Relaxed surfaces of LuRh2B2 (I4/mmm)

Miller indices refer to the conventional cell with roughly a = 3.8 Å, c = 9.0 Å. A slab's termination, or an adsorbate's site, needn't be the most stable one. Unless it was free, the lattice is the bulk crystal's, which may come from another functional.

A (001) slab with C added as an adsorbate (8 B, 1 C, 4 Lu and 8 Rh atoms), relaxed in RPBE with the first 11 atoms held:
21
Lattice="5.4113 0 0 0 5.4113 0 0 0 24.1552" pbc="T T F"
Lu 0 0 6.617
B 2.706 0 7.658
B 0 2.706 7.658
Rh 1.375 1.375 8.614
Rh 4.037 1.375 8.614
Rh 1.375 4.037 8.614
Rh 4.037 4.037 8.614
B 0 0 9.789
B 2.706 2.706 9.859
Lu 2.706 0 10.828
Lu 0 2.706 10.828
B 0.055 0 11.76
B 2.685 2.706 11.873
Rh 4.07 1.314 12.988
Rh 4.07 4.097 12.988
Rh 1.36 1.326 13.125
Rh 1.36 4.085 13.125
B 5.313 2.706 13.923
B 2.766 0 14
C 0.95 2.706 14.958
Lu 3.103 2.706 15.262

A (001) slab with C added as an adsorbate (8 B, 1 C, 4 Lu and 8 Rh atoms), relaxed in RPBE with the first 11 atoms held:
21
Lattice="5.4113 0 0 0 5.4113 0 0 0 24.1552" pbc="T T F"
Lu 0 0 6.617
B 2.706 0 7.658
B 0 2.706 7.658
Rh 1.375 1.375 8.614
Rh 4.037 1.375 8.614
Rh 1.375 4.037 8.614
Rh 4.037 4.037 8.614
B 0 0 9.789
B 2.706 2.706 9.859
Lu 2.706 0 10.828
Lu 0 2.706 10.828
B 0 0 11.823
B 2.706 2.706 11.878
Rh 1.342 1.345 13.017
Rh 4.07 1.345 13.017
Rh 1.342 4.066 13.017
Rh 4.07 4.066 13.017
B 2.706 0 13.841
B 0 2.706 14.137
Lu 2.706 2.706 15.261
C 0 2.706 15.614

A (001) slab (8 B, 4 Lu and 8 Rh atoms), relaxed in RPBE with the first 11 atoms held:
20
Lattice="5.4113 0 0 0 5.4113 0 0 0 24.1552" pbc="T T F"
Lu 0 0 6.617
B 2.706 0 7.658
B 0 2.706 7.658
Rh 1.375 1.375 8.614
Rh 4.037 1.375 8.614
Rh 1.375 4.037 8.614
Rh 4.037 4.037 8.614
B 0 0 9.789
B 2.706 2.706 9.859
Lu 2.706 0 10.828
Lu 0 2.706 10.828
B 0.001 0 11.798
B 2.706 2.706 11.868
Rh 1.333 1.332 13.042
Rh 4.081 1.332 13.042
Rh 1.333 4.08 13.042
Rh 4.081 4.08 13.042
B 2.707 0 13.999
B 0.001 2.706 13.999
Lu 2.707 2.706 15.043
